Relaxed surfaces of MoNb2CN2 (Pmm2)

Miller indices refer to the conventional cell with roughly a = 2.9 Å, b = 2.9 Å, c = 15.3 Å. A slab's termination, or an adsorbate's site, needn't be the most stable one. Unless it was free, the lattice is the bulk crystal's, which may come from another functional.

A (001) slab (2 C, 2 Mo, 4 N and 4 Nb atoms), relaxed in r2SCAN with the first 4 atoms held:
12
Lattice="2.8544 0 0 0 2.9367 0 0 0 28.4031" pbc="T T F"
Nb 0 0 12.456
N 1.427 1.468 13.332
Nb 0 1.468 15.039
N 1.427 0 15.904
Mo 0 0 7.472
C 1.427 1.468 8.198
Mo 0 1.468 9.891
C 1.427 0 10.732
Nb 0 0 17.62
N 1.427 1.468 18.469
Nb 0 1.468 20.237
N 1.427 0 20.838
